Relaxed structures: Im-3m Na(100) on Fm-3m SrO(100)

4 cells of Na(100) on 5 of SrO(100), with [010] along [01-3]; the film is strained by −2.7% and −2.7% in the plane and +4.5% along its normal. The learned potential PET-MAD placed the film on the substrate, for up to three pairs of terminations. DFT then relaxed up to 6 Å on each side of the interface, with the rest of the substrate held and the rest of the film rigid, and the same atoms of each slab alone.

The interface (Na24O35Sr35), relaxed in r2SCAN+rVV10:
94
Lattice="3.6408 7.2816 0 -7.2816 3.6408 0 0 0 43.2" pbc="T T F"
Sr 0 0 7.071
O -1.821 1.816 7.142
Sr -3.641 3.641 7.071
Sr 0 3.641 7.071
O -5.462 5.457 7.142
O -1.822 5.457 7.142
O 1.819 5.457 7.142
Sr -3.641 7.282 7.071
Sr 0 7.282 7.071
O -1.822 9.098 7.142
O -0.001 0.001 9.623
Sr -1.82 1.822 9.621
O -3.642 3.642 9.623
O -0.001 3.642 9.623
Sr -5.461 5.463 9.621
Sr -1.82 5.463 9.621
Sr 1.821 5.463 9.621
O -3.642 7.283 9.623
O -0.001 7.283 9.623
Sr -1.82 9.104 9.621
Sr 0 0 12.203
O -1.82 1.82 12.203
Sr -3.641 3.641 12.203
Sr 0 3.641 12.203
O -5.461 5.461 12.203
O -1.82 5.461 12.203
O 1.82 5.461 12.203
Sr -3.641 7.282 12.203
Sr 0 7.282 12.203
O -1.82 9.102 12.203
O 0 0 14.777
Sr -1.82 1.82 14.777
O -3.641 3.641 14.777
O 0 3.641 14.777
Sr -5.461 5.461 14.777
Sr -1.82 5.461 14.777
Sr 1.82 5.461 14.777
O -3.641 7.282 14.777
O 0 7.282 14.777
Sr -1.82 9.102 14.777
Sr 0 0 17.352
O -1.82 1.82 17.352
Sr -3.641 3.641 17.352
Sr 0 3.641 17.352
O -5.461 5.461 17.352
O -1.82 5.461 17.352
O 1.82 5.461 17.352
Sr -3.641 7.282 17.352
Sr 0 7.282 17.352
O -1.82 9.102 17.352
Sr -1.82 1.821 19.883
O -7.267 3.633 19.94
O -3.654 3.649 19.94
O 0.009 3.655 19.94
Sr -5.462 5.463 19.932
Sr -1.822 5.46 19.932
Sr 1.823 5.463 19.932
O -0.008 7.268 19.94
Sr -1.818 9.1 19.932
O -3.64 7.282 19.953
O -1.82 1.821 22.288
Sr -0.011 0.041 22.475
Sr -3.628 3.6 22.475
Sr -0.04 3.629 22.474
O -1.837 5.441 22.483
O -5.481 5.479 22.483
O 1.838 5.482 22.483
Sr -3.64 7.282 22.481
Sr 0.042 7.294 22.475
O -1.799 9.085 22.483
Na -1.958 5.281 24.963
Na -5.64 5.601 24.961
Na 1.959 5.643 24.966
Na -1.639 8.963 24.966
Na -1.821 1.826 26.677
Na -3.644 7.282 27.405
Na -5.471 3.647 27.55
Na -0.005 5.47 27.554
Na 0.814 2.714 29.592
Na -2.712 4.465 29.592
Na 2.701 6.469 29.589
Na -0.823 8.226 29.587
Na -1.827 1.828 31.901
Na -5.468 3.648 31.901
Na -0.006 5.469 31.901
Na -3.647 7.289 31.901
Na 0.906 2.736 34.062
Na -2.735 4.557 34.062
Na 2.726 6.377 34.062
Na -0.914 8.198 34.062
Na -1.818 1.828 36.325
Na -5.459 3.648 36.325
Na 0.003 5.469 36.325
Na -3.638 7.289 36.325

The strained slab of Im-3m Na(100) alone (Na24), relaxed in r2SCAN+rVV10:
24
Lattice="3.6408 7.2816 0 -7.2816 3.6408 0 0 0 25.6" pbc="T T F"
Na 0.908 2.742 7.257
Na -2.733 4.562 7.257
Na 2.728 6.383 7.257
Na -0.913 8.203 7.257
Na -1.826 1.832 9.457
Na -5.466 3.652 9.457
Na -0.005 5.473 9.457
Na -3.646 7.293 9.457
Na 0.902 2.742 11.667
Na -2.739 4.562 11.667
Na 2.723 6.383 11.667
Na -0.918 8.203 11.667
Na -1.83 1.832 13.876
Na -5.471 3.652 13.876
Na -0.01 5.473 13.876
Na -3.65 7.293 13.876
Na 0.903 2.741 16.037
Na -2.738 4.561 16.037
Na 2.723 6.382 16.037
Na -0.918 8.202 16.037
Na -1.821 1.832 18.3
Na -5.462 3.653 18.3
Na -0.001 5.473 18.3
Na -3.641 7.293 18.3
